Relaxed structures: P63/mmc Al5C3N(0001) on P3121 GeO2(10-10)

6 cells of Al5C3N(0001) on 2 of GeO2(10-10), with [1-100] along [0001]; the film is strained by −1.1% and −1.8% in the plane and +0.8% along its normal. The learned potential PET-MAD placed the film on the substrate, for up to three pairs of terminations. DFT then relaxed up to 6 Å on each side of the interface, with the rest of the substrate held and the rest of the film rigid, and the same atoms of each slab alone.

The interface (60 Al, 36 C, 30 Ge, 12 N and 60 O atoms), relaxed in r2SCAN+rVV10:
198
Lattice="0 5.6507 0 -9.855 0 0 0 0 56" pbc="T T F"
O -5.864 3.279 7.617
O -0.936 3.279 7.617
O -6.414 0.476 7.651
O -1.487 0.476 7.651
Ge -6.486 4.616 8.54
Ge -1.559 4.616 8.54
Ge -5.712 1.817 8.554
Ge -0.784 1.817 8.554
O -8.991 1.375 8.902
O -4.063 1.375 8.902
O -8.134 4.321 9.031
O -3.207 4.321 9.031
Ge -8.94 5.577 9.918
Ge -4.013 5.577 9.918
O -6.394 2.227 10.093
O -1.467 2.227 10.093
O -5.634 4.967 10.073
O -0.706 4.967 10.073
O -8.238 0.401 11.423
O -3.311 0.401 11.423
Ge -7.2 1.804 11.575
Ge -2.273 1.804 11.575
O -8.148 3.222 11.921
O -3.22 3.222 11.921
O -6.095 1.395 12.877
O -1.168 1.395 12.877
O -5.486 4.255 13.228
O -0.559 4.255 13.228
Ge -8.755 3.767 13.463
Ge -3.827 3.767 13.463
Ge -6.291 0 13.919
Ge -1.364 0 13.919
O -7.95 5.162 14.153
O -3.022 5.162 14.153
O -8.559 2.372 14.505
O -3.632 2.372 14.505
O -5.665 0.488 15.473
O -0.737 0.488 15.473
Ge -9.591 1.884 15.825
Ge -4.664 1.884 15.825
O -5.665 3.279 16.176
O -0.737 3.279 16.176
O -8.559 1.395 17.144
O -3.632 1.395 17.144
O -7.95 4.255 17.496
O -3.022 4.255 17.496
Ge -6.291 3.767 17.73
Ge -1.364 3.767 17.73
Ge -8.755 0 18.187
Ge -3.827 0 18.187
O -5.486 5.162 18.421
O -0.559 5.162 18.421
O -6.095 2.372 18.773
O -1.168 2.372 18.773
O -8.129 0.488 19.74
O -3.201 0.488 19.74
Ge -7.128 1.884 20.092
Ge -2.2 1.884 20.092
O -8.129 3.279 20.444
O -3.201 3.279 20.444
O -6.095 1.395 21.411
O -1.168 1.395 21.411
O -5.486 4.255 21.763
O -0.559 4.255 21.763
Ge -8.755 3.767 21.997
Ge -3.827 3.767 21.997
Ge -6.292 5.649 22.447
Ge -1.362 0.005 22.455
O -7.947 5.151 22.697
O -3.016 5.161 22.677
O -8.519 2.346 23.011
O -3.649 2.363 23.009
O -5.687 0.489 24.002
O -0.73 0.497 24.01
Ge -4.657 1.863 24.338
Ge -9.476 1.801 24.362
O -5.687 3.261 24.71
O -0.455 3.279 24.804
O -8.372 1.147 25.569
O -3.546 1.365 25.551
O -2.898 4.388 25.829
Ge -1.345 3.723 26.235
Ge -6.074 3.657 26.355
O -7.812 4.01 26.586
Ge -3.561 0.126 26.804
Ge -8.505 0.008 26.886
O -0.381 5.056 27.115
O -5.468 5.179 27.075
O -5.471 2.382 27.343
O -1.373 2.398 27.319
C -8.151 0.656 28.68
Al -6.29 5.438 28.845
Al -8.147 2.628 28.999
Al -4.966 2.601 29.033
Al -0.129 5.297 29.026
Al -1.582 2.52 29.061
Al -3.244 5.528 29.259
C -3.248 3.541 29.643
C -9.764 3.471 29.705
C -6.581 3.628 29.675
C -1.556 0.685 29.794
C -4.901 0.775 29.789
Al -9.79 3.508 31.601
Al -3.228 3.531 31.582
Al -6.496 3.556 31.579
Al -8.137 0.679 31.714
Al -4.868 0.738 31.664
Al -1.576 0.714 31.669
C -8.139 2.551 32.603
C -9.749 5.413 32.625
C -6.532 5.425 32.634
C -4.867 2.608 32.652
C -1.575 2.594 32.653
C -3.221 5.411 32.666
Al -9.793 1.651 33.64
Al -6.495 1.667 33.639
Al -3.218 1.656 33.639
Al -1.602 4.445 33.632
Al -8.142 4.462 33.636
Al -4.838 4.455 33.633
C -9.787 1.645 35.555
C -6.502 1.645 35.555
C -3.217 1.645 35.555
C -8.144 4.47 35.555
C -4.859 4.47 35.555
C -1.574 4.47 35.555
Al -8.144 2.58 35.858
Al -4.859 2.58 35.858
Al -1.574 2.58 35.858
Al -9.787 5.406 35.858
Al -6.502 5.406 35.858
Al -3.217 5.406 35.858
Al -9.787 1.644 37.868
Al -6.502 1.644 37.868
Al -3.217 1.644 37.868
N -8.144 2.581 37.868
N -4.859 2.581 37.868
N -1.574 2.581 37.868
Al -8.145 4.47 37.868
Al -4.859 4.47 37.868
Al -1.575 4.47 37.868
N -9.787 5.406 37.868
N -6.502 5.406 37.868
N -3.217 5.406 37.868
Al -8.144 2.58 39.879
Al -4.859 2.58 39.879
Al -1.574 2.58 39.879
Al -9.787 5.406 39.879
Al -6.502 5.406 39.879
Al -3.217 5.406 39.879
C -9.787 1.645 40.182
C -6.502 1.645 40.182
C -3.217 1.645 40.182
C -8.144 4.47 40.182
C -4.859 4.47 40.182
C -1.574 4.47 40.182
Al -9.787 1.641 42.1
Al -6.502 1.641 42.1
Al -3.217 1.641 42.1
Al -8.144 4.467 42.1
Al -4.859 4.467 42.1
Al -1.574 4.467 42.1
C -8.144 2.585 43.097
C -4.859 2.585 43.097
C -1.574 2.585 43.097
C -9.787 5.411 43.097
C -6.502 5.411 43.097
C -3.217 5.411 43.097
Al -8.144 0.704 44.092
Al -4.859 0.704 44.092
Al -1.574 0.704 44.092
Al -9.786 3.53 44.092
Al -6.501 3.53 44.092
Al -3.216 3.53 44.092
C -8.142 0.699 46.001
C -4.857 0.699 46.001
C -1.572 0.699 46.001
C -9.785 3.524 46.001
C -6.5 3.524 46.001
C -3.215 3.524 46.001
Al -8.143 2.588 46.33
Al -4.858 2.588 46.33
Al -1.573 2.588 46.33
Al -9.786 5.413 46.33
Al -6.501 5.413 46.33
Al -3.216 5.413 46.33
Al -8.143 0.7 48.238
Al -4.858 0.7 48.238
Al -1.573 0.7 48.238
Al -9.785 3.525 48.238
Al -6.5 3.525 48.238
Al -3.215 3.525 48.238
N -8.142 2.588 48.377
N -4.857 2.588 48.377
N -1.572 2.588 48.377
N -9.784 5.413 48.377
N -6.499 5.413 48.377
N -3.214 5.413 48.377

The strained slab of P63/mmc Al5C3N(0001) alone (60 Al, 36 C and 12 N atoms), relaxed in r2SCAN+rVV10:
108
Lattice="0 5.6507 0 -9.855 0 0 0 0 32" pbc="T T F"
Al -8.152 2.567 6.547
Al -4.867 2.566 6.547
Al -1.582 2.566 6.547
Al -9.794 5.392 6.547
Al -6.51 5.392 6.547
Al -3.224 5.392 6.547
C -8.152 0.678 6.794
C -4.867 0.677 6.794
C -1.582 0.678 6.794
C -9.795 3.503 6.794
C -6.509 3.503 6.794
C -3.225 3.503 6.794
Al -8.152 0.682 8.729
Al -4.867 0.682 8.729
Al -1.582 0.682 8.729
Al -9.794 3.507 8.729
Al -6.509 3.507 8.729
Al -3.224 3.507 8.729
C -8.152 2.563 9.733
C -4.867 2.563 9.733
C -1.581 2.563 9.733
C -9.794 5.388 9.733
C -6.509 5.388 9.733
C -3.224 5.388 9.733
Al -9.794 1.619 10.731
Al -6.509 1.619 10.731
Al -3.224 1.619 10.731
Al -8.152 4.444 10.731
Al -4.867 4.444 10.731
Al -1.581 4.444 10.731
C -9.794 1.623 12.647
C -6.509 1.623 12.647
C -3.224 1.623 12.647
C -8.151 4.448 12.647
C -4.866 4.448 12.647
C -1.581 4.448 12.647
Al -8.151 2.559 12.95
Al -4.866 2.559 12.95
Al -1.581 2.559 12.95
Al -9.794 5.384 12.95
Al -6.509 5.384 12.95
Al -3.224 5.384 12.95
Al -9.794 1.623 14.96
Al -6.509 1.623 14.96
Al -3.224 1.623 14.96
N -8.151 2.559 14.961
N -4.866 2.559 14.961
N -1.581 2.559 14.961
Al -8.151 4.448 14.96
Al -4.866 4.448 14.96
Al -1.581 4.448 14.96
N -9.794 5.384 14.961
N -6.509 5.384 14.961
N -3.224 5.384 14.961
Al -8.151 2.559 16.972
Al -4.866 2.559 16.972
Al -1.581 2.559 16.972
Al -9.794 5.384 16.972
Al -6.509 5.384 16.972
Al -3.224 5.384 16.972
C -9.794 1.623 17.275
C -6.509 1.623 17.275
C -3.224 1.623 17.275
C -8.151 4.448 17.275
C -4.866 4.448 17.275
C -1.581 4.448 17.275
Al -9.793 1.619 19.192
Al -6.508 1.619 19.192
Al -3.223 1.619 19.192
Al -8.151 4.445 19.192
Al -4.866 4.445 19.192
Al -1.581 4.445 19.192
C -8.151 2.563 20.189
C -4.866 2.563 20.189
C -1.581 2.563 20.189
C -9.793 5.389 20.189
C -6.508 5.389 20.189
C -3.223 5.389 20.189
Al -8.151 0.682 21.184
Al -4.866 0.682 21.184
Al -1.581 0.682 21.184
Al -9.793 3.508 21.184
Al -6.508 3.508 21.184
Al -3.223 3.508 21.184
C -8.149 0.677 23.094
C -4.864 0.677 23.094
C -1.579 0.677 23.094
C -9.791 3.502 23.094
C -6.506 3.502 23.094
C -3.221 3.502 23.094
Al -8.15 2.566 23.423
Al -4.865 2.566 23.423
Al -1.58 2.566 23.423
Al -9.792 5.391 23.423
Al -6.507 5.391 23.423
Al -3.222 5.391 23.423
Al -8.149 0.678 25.331
Al -4.864 0.678 25.331
Al -1.579 0.678 25.331
Al -9.792 3.503 25.331
Al -6.507 3.503 25.331
Al -3.222 3.503 25.331
N -8.149 2.566 25.47
N -4.864 2.566 25.47
N -1.579 2.566 25.47
N -9.791 5.392 25.47
N -6.506 5.392 25.47
N -3.221 5.392 25.47

The interface (60 Al, 36 C, 30 Ge, 12 N and 60 O atoms), relaxed in r2SCAN+rVV10:
198
Lattice="0 5.6507 0 -9.855 0 0 0 0 56" pbc="T T F"
O -6.414 0.476 7.54
O -1.487 0.476 7.54
O -5.864 3.279 7.506
O -0.936 3.279 7.506
Ge -5.712 1.817 8.443
Ge -0.784 1.817 8.443
Ge -6.486 4.616 8.428
Ge -1.559 4.616 8.428
O -8.991 1.375 8.791
O -4.063 1.375 8.791
O -8.134 4.321 8.92
O -3.207 4.321 8.92
Ge -8.94 5.577 9.806
Ge -4.013 5.577 9.806
O -6.394 2.227 9.981
O -1.467 2.227 9.981
O -5.634 4.967 9.962
O -0.706 4.967 9.962
O -8.238 0.401 11.312
O -3.311 0.401 11.312
Ge -7.2 1.804 11.463
Ge -2.273 1.804 11.463
O -8.148 3.222 11.81
O -3.22 3.222 11.81
O -6.095 1.395 12.765
O -1.168 1.395 12.765
O -5.486 4.255 13.117
O -0.559 4.255 13.117
Ge -8.755 3.767 13.351
Ge -3.827 3.767 13.351
Ge -6.291 0 13.808
Ge -1.364 0 13.808
O -7.95 5.162 14.042
O -3.022 5.162 14.042
O -8.559 2.372 14.394
O -3.632 2.372 14.394
O -5.665 0.488 15.362
O -0.737 0.488 15.362
Ge -9.591 1.884 15.713
Ge -4.664 1.884 15.713
O -5.665 3.279 16.065
O -0.737 3.279 16.065
O -8.559 1.395 17.033
O -3.632 1.395 17.033
O -7.95 4.255 17.384
O -3.022 4.255 17.384
Ge -6.291 3.767 17.619
Ge -1.364 3.767 17.619
Ge -8.755 0 18.075
Ge -3.827 0 18.075
O -5.486 5.162 18.31
O -0.559 5.162 18.31
O -6.095 2.372 18.661
O -1.168 2.372 18.661
O -8.129 0.488 19.629
O -3.201 0.488 19.629
Ge -7.128 1.884 19.981
Ge -2.2 1.884 19.981
O -8.129 3.279 20.332
O -3.201 3.279 20.332
O -6.095 1.395 21.3
O -1.168 1.395 21.3
O -5.486 4.255 21.652
O -0.559 4.255 21.652
Ge -8.755 3.767 21.886
Ge -3.827 3.767 21.886
Ge -6.288 0 22.342
Ge -1.366 0.002 22.341
O -3.018 5.146 22.592
O -7.944 5.161 22.57
O -3.581 2.328 22.862
O -8.597 2.382 22.942
O -5.653 0.503 23.888
O -0.793 0.521 23.902
Ge -4.589 1.851 24.201
Ge -9.624 1.891 24.268
O -5.47 3.331 24.512
O -0.732 3.329 24.647
O -8.581 1.335 25.538
O -3.53 1.417 25.523
O -7.754 4.236 25.865
Ge -6.086 3.752 26.085
Ge -1.329 3.657 26.249
O -2.891 4.433 26.352
Ge -8.405 0.025 26.713
Ge -3.775 0.245 26.791
O -5.41 5.223 26.808
O -1.33 2.156 27.088
O -5.847 2.364 27.088
O -0.253 4.811 27.134
N -3.568 0.849 28.602
Al -5.372 2.001 28.724
Al -1.789 1.931 28.751
Al -0.261 4.721 28.974
N -0.291 0.928 29.443
N -8.483 3.779 29.441
N -1.89 3.76 29.405
N -6.802 0.972 29.48
Al -8.485 1.869 29.541
N -5.181 3.749 29.483
Al -6.818 4.729 29.542
Al -3.543 4.704 29.525
Al -1.83 3.73 31.345
Al -0.348 0.909 31.378
Al -6.757 0.992 31.442
Al -5.181 3.695 31.418
Al -8.535 3.819 31.427
Al -3.541 1.011 31.741
C -3.521 4.732 31.747
C -8.496 1.863 31.813
C -6.827 4.704 31.831
C -5.176 1.887 32.019
C -1.898 1.901 31.963
C -0.283 4.708 31.976
Al -8.483 1.885 33.763
Al -6.829 4.713 33.774
Al -3.521 4.679 33.752
Al -5.201 1.892 33.894
Al -1.865 1.9 33.858
Al -0.259 4.716 33.854
C -6.824 0.942 34.825
C -3.539 0.942 34.825
C -0.254 0.942 34.825
C -8.467 3.767 34.825
C -5.182 3.767 34.825
C -1.897 3.767 34.825
Al -6.824 2.823 35.821
Al -3.539 2.823 35.821
Al -0.254 2.823 35.821
Al -8.467 5.649 35.821
Al -5.182 5.649 35.821
Al -1.897 5.649 35.821
C -8.467 0.001 37.739
C -5.182 0.001 37.739
C -1.897 0.001 37.739
C -6.824 2.826 37.739
C -3.539 2.826 37.739
C -0.255 2.826 37.739
Al -6.825 0.937 38.042
Al -3.54 0.937 38.042
Al -0.255 0.937 38.042
Al -8.467 3.762 38.042
Al -5.182 3.762 38.042
Al -1.897 3.762 38.042
Al -8.467 0.001 40.052
Al -5.182 0.001 40.052
Al -1.897 0.001 40.052
N -6.824 0.937 40.052
N -3.539 0.937 40.052
N -0.254 0.937 40.052
Al -6.824 2.826 40.052
Al -3.539 2.826 40.052
Al -0.255 2.826 40.052
N -8.467 3.763 40.052
N -5.182 3.763 40.052
N -1.897 3.763 40.052
Al -6.824 0.937 42.063
Al -3.539 0.937 42.063
Al -0.255 0.937 42.063
Al -8.467 3.762 42.063
Al -5.182 3.762 42.063
Al -1.897 3.762 42.063
C -8.467 0.001 42.367
C -5.182 0.001 42.367
C -1.897 0.001 42.367
C -6.824 2.826 42.367
C -3.539 2.826 42.367
C -0.255 2.826 42.367
Al -8.466 0 44.28
Al -5.181 0 44.28
Al -1.896 0 44.28
Al -6.824 2.826 44.28
Al -3.539 2.826 44.28
Al -0.254 2.826 44.28
C -6.823 0.945 45.267
C -3.538 0.945 45.267
C -0.253 0.945 45.267
C -8.466 3.77 45.267
C -5.181 3.77 45.267
C -1.896 3.77 45.267
Al -8.463 1.89 46.282
Al -5.178 1.89 46.282
Al -1.893 1.89 46.282
Al -6.821 4.715 46.282
Al -3.536 4.715 46.282
Al -0.251 4.715 46.282
C -8.467 1.886 48.221
C -5.183 1.886 48.221
C -1.897 1.886 48.221
C -6.825 4.711 48.221
C -3.54 4.711 48.221
C -0.255 4.711 48.221
Al -6.825 0.949 48.487
Al -3.54 0.949 48.487
Al -0.255 0.949 48.487
Al -8.468 3.775 48.487
Al -5.183 3.775 48.487
Al -1.898 3.775 48.487

The strained slab of P63/mmc Al5C3N(0001) alone (60 Al, 36 C and 12 N atoms), relaxed in r2SCAN+rVV10:
108
Lattice="0 5.6507 0 -9.855 0 0 0 0 32" pbc="T T F"
N -6.818 0.93 6.53
N -3.533 0.931 6.53
N -0.248 0.931 6.53
N -8.461 3.756 6.53
N -5.175 3.756 6.53
N -1.891 3.756 6.53
Al -8.46 1.868 6.666
Al -5.176 1.867 6.666
Al -1.891 1.867 6.666
Al -6.818 4.693 6.666
Al -3.533 4.693 6.666
Al -0.248 4.693 6.666
Al -6.818 0.931 8.571
Al -3.533 0.93 8.571
Al -0.248 0.931 8.571
Al -8.46 3.756 8.571
Al -5.176 3.756 8.571
Al -1.891 3.756 8.571
C -8.461 1.866 8.895
C -5.176 1.867 8.895
C -1.891 1.867 8.895
C -6.818 4.692 8.895
C -3.533 4.692 8.895
C -0.248 4.692 8.895
Al -8.461 1.87 10.808
Al -5.176 1.87 10.808
Al -1.891 1.87 10.808
Al -6.819 4.695 10.808
Al -3.534 4.695 10.808
Al -0.248 4.695 10.808
C -6.819 0.925 11.808
C -3.534 0.925 11.808
C -0.249 0.925 11.808
C -8.461 3.751 11.808
C -5.176 3.751 11.808
C -1.891 3.751 11.808
Al -6.819 2.807 12.804
Al -3.534 2.807 12.804
Al -0.249 2.807 12.804
Al -8.461 5.632 12.804
Al -5.176 5.632 12.804
Al -1.891 5.632 12.804
C -6.819 2.81 14.722
C -3.534 2.81 14.722
C -0.249 2.81 14.722
C -8.461 5.635 14.722
C -5.176 5.635 14.722
C -1.891 5.635 14.722
Al -6.819 0.92 15.025
Al -3.534 0.92 15.025
Al -0.249 0.92 15.025
Al -8.462 3.746 15.025
Al -5.177 3.746 15.025
Al -1.892 3.746 15.025
N -6.819 0.921 17.035
N -3.534 0.921 17.035
N -0.249 0.921 17.035
Al -6.819 2.81 17.035
Al -3.534 2.81 17.035
Al -0.249 2.81 17.035
N -8.461 3.746 17.035
N -5.176 3.746 17.035
N -1.891 3.746 17.035
Al -8.461 5.635 17.035
Al -5.176 5.635 17.035
Al -1.891 5.635 17.035
Al -6.819 0.921 19.046
Al -3.534 0.921 19.046
Al -0.249 0.921 19.046
Al -8.461 3.746 19.046
Al -5.176 3.746 19.046
Al -1.891 3.746 19.046
C -6.819 2.81 19.35
C -3.534 2.81 19.35
C -0.249 2.81 19.35
C -8.461 5.635 19.35
C -5.176 5.635 19.35
C -1.892 5.635 19.35
Al -6.818 2.809 21.263
Al -3.533 2.809 21.263
Al -0.248 2.809 21.263
Al -8.461 5.635 21.263
Al -5.176 5.635 21.263
Al -1.891 5.635 21.263
C -6.818 0.928 22.25
C -3.533 0.928 22.25
C -0.248 0.928 22.25
C -8.46 3.754 22.25
C -5.175 3.754 22.25
C -1.89 3.754 22.25
Al -8.457 1.873 23.265
Al -5.173 1.873 23.265
Al -1.888 1.873 23.265
Al -6.815 4.699 23.265
Al -3.53 4.699 23.265
Al -0.245 4.699 23.265
C -8.462 1.869 25.203
C -5.177 1.869 25.203
C -1.892 1.869 25.203
C -6.819 4.695 25.203
C -3.534 4.695 25.203
C -0.249 4.695 25.203
Al -6.82 0.933 25.47
Al -3.535 0.933 25.47
Al -0.25 0.933 25.47
Al -8.462 3.758 25.47
Al -5.177 3.758 25.47
Al -1.892 3.758 25.47

The interface (60 Al, 36 C, 30 Ge, 12 N and 60 O atoms), relaxed in r2SCAN+rVV10:
198
Lattice="0 5.6507 0 -9.855 0 0 0 0 56" pbc="T T F"
O -8.572 1.756 7.612
O -3.645 1.756 7.612
O -7.975 4.441 8.016
O -3.048 4.441 8.016
Ge -8.735 0.377 8.493
Ge -3.807 0.377 8.493
Ge -6.495 4.082 8.753
Ge -1.567 4.082 8.753
O -5.455 5.41 8.866
O -0.527 5.41 8.866
O -6.064 2.586 9.446
O -1.136 2.586 9.446
O -8.028 0.457 10.169
O -3.101 0.457 10.169
Ge -7.145 1.862 10.663
Ge -2.217 1.862 10.663
O -8.128 3.269 11.028
O -3.201 3.269 11.028
O -6.102 1.383 11.974
O -1.175 1.383 11.974
O -5.481 4.265 12.331
O -0.553 4.265 12.331
Ge -8.756 3.767 12.579
Ge -3.828 3.767 12.579
Ge -6.291 0 13.029
Ge -1.364 0 13.029
O -7.95 5.162 13.263
O -3.022 5.162 13.263
O -8.559 2.372 13.615
O -3.632 2.372 13.615
O -5.665 0.488 14.583
O -0.737 0.488 14.583
Ge -9.591 1.884 14.934
Ge -4.664 1.884 14.934
O -5.665 3.279 15.286
O -0.737 3.279 15.286
O -8.559 1.395 16.254
O -3.632 1.395 16.254
O -7.95 4.255 16.605
O -3.022 4.255 16.605
Ge -6.291 3.767 16.84
Ge -1.364 3.767 16.84
Ge -8.755 0 17.296
Ge -3.827 0 17.296
O -5.486 5.162 17.531
O -0.559 5.162 17.531
O -6.095 2.372 17.882
O -1.168 2.372 17.882
O -8.129 0.488 18.85
O -3.201 0.488 18.85
Ge -7.128 1.884 19.202
Ge -2.2 1.884 19.202
O -8.129 3.279 19.553
O -3.201 3.279 19.553
O -6.095 1.395 20.521
O -1.168 1.395 20.521
O -5.486 4.255 20.873
O -0.559 4.255 20.873
Ge -8.755 3.767 21.107
Ge -3.827 3.767 21.107
Ge -6.291 0 21.564
Ge -1.364 0 21.564
O -7.95 5.162 21.798
O -3.022 5.162 21.798
O -8.559 2.372 22.15
O -3.632 2.372 22.15
O -5.649 0.475 23.109
O -0.739 0.509 23.108
Ge -9.596 1.899 23.47
Ge -4.667 1.878 23.465
O -0.706 3.337 23.732
O -5.712 3.223 23.863
O -8.633 1.406 24.846
O -3.682 1.464 24.825
O -3.026 4.394 24.907
O -7.919 4.363 24.979
Ge -1.438 3.758 25.258
Ge -6.297 3.85 25.368
Ge -3.799 0.02 25.819
Ge -8.851 5.581 25.796
O -5.472 5.235 26.025
O -0.68 5.181 25.98
O -1.285 2.221 26.106
O -6.324 2.67 26.689
O -8.156 0.564 27.324
O -3.372 0.701 27.404
O -9.064 3.48 27.357
O -3.165 3.57 27.54
Ge -2.215 2.112 27.587
Ge -7.797 2.332 27.585
Al -9.572 3.378 29.116
Al -7.88 0.252 29.242
Al -4.486 0.495 29.297
Al -3.182 3.524 29.344
C -1.375 2.301 29.392
C -7.845 2.284 29.535
Al -6.106 3.297 29.524
Al -1.281 0.324 29.587
C -6.161 5.179 29.67
C -4.565 2.315 29.852
C -9.501 5.123 29.85
C -2.942 5.245 29.98
Al -1.391 2.325 31.54
Al -7.892 2.269 31.557
Al -6.202 5.187 31.608
Al -4.58 2.265 31.72
Al -9.503 5.112 31.719
Al -2.98 5.145 31.807
C -7.872 0.437 32.637
C -9.542 3.203 32.574
C -6.27 3.244 32.626
C -4.618 0.42 32.744
C -1.303 0.452 32.679
C -2.937 3.226 32.693
Al -9.542 1.386 33.646
Al -7.844 4.174 33.637
Al -6.268 1.358 33.666
Al -2.925 1.39 33.687
Al -1.308 4.149 33.658
Al -4.647 4.198 33.67
C -9.529 1.361 35.578
C -6.244 1.361 35.578
C -2.959 1.361 35.578
C -7.886 4.186 35.578
C -4.601 4.186 35.578
C -1.316 4.186 35.578
Al -7.886 0.425 35.881
Al -4.601 0.425 35.881
Al -1.316 0.425 35.881
Al -9.529 3.25 35.881
Al -6.244 3.25 35.881
Al -2.959 3.25 35.881
N -7.886 0.424 37.891
N -4.601 0.424 37.891
N -1.316 0.424 37.891
Al -9.529 1.361 37.891
Al -6.244 1.361 37.891
Al -2.959 1.361 37.891
N -9.529 3.25 37.891
N -6.244 3.25 37.891
N -2.959 3.25 37.891
Al -7.886 4.186 37.891
Al -4.601 4.186 37.891
Al -1.316 4.186 37.891
Al -7.886 0.425 39.902
Al -4.601 0.425 39.902
Al -1.316 0.425 39.902
Al -9.529 3.25 39.902
Al -6.244 3.25 39.902
Al -2.959 3.25 39.902
C -9.529 1.361 40.205
C -6.244 1.361 40.205
C -2.959 1.361 40.205
C -7.886 4.186 40.205
C -4.601 4.186 40.205
C -1.316 4.186 40.205
Al -9.528 1.364 42.123
Al -6.243 1.364 42.123
Al -2.958 1.364 42.123
Al -7.886 4.189 42.123
Al -4.601 4.189 42.123
Al -1.316 4.189 42.123
C -7.886 0.42 43.12
C -4.601 0.42 43.12
C -1.316 0.42 43.12
C -9.528 3.245 43.12
C -6.243 3.245 43.12
C -2.958 3.245 43.12
Al -7.886 2.301 44.115
Al -4.601 2.301 44.115
Al -1.316 2.301 44.115
Al -9.528 5.126 44.115
Al -6.243 5.126 44.115
Al -2.958 5.126 44.115
C -7.884 2.307 46.024
C -4.599 2.307 46.024
C -1.314 2.307 46.024
C -9.526 5.132 46.024
C -6.241 5.132 46.024
C -2.956 5.132 46.024
Al -7.885 0.417 46.353
Al -4.6 0.417 46.353
Al -1.315 0.417 46.353
Al -9.527 3.243 46.353
Al -6.242 3.243 46.353
Al -2.957 3.243 46.353
Al -7.884 2.306 48.261
Al -4.599 2.306 48.261
Al -1.315 2.306 48.261
Al -9.527 5.131 48.261
Al -6.242 5.131 48.261
Al -2.957 5.131 48.261
N -7.884 0.417 48.4
N -4.599 0.417 48.4
N -1.314 0.417 48.4
N -9.526 3.243 48.4
N -6.241 3.243 48.4
N -2.956 3.243 48.4
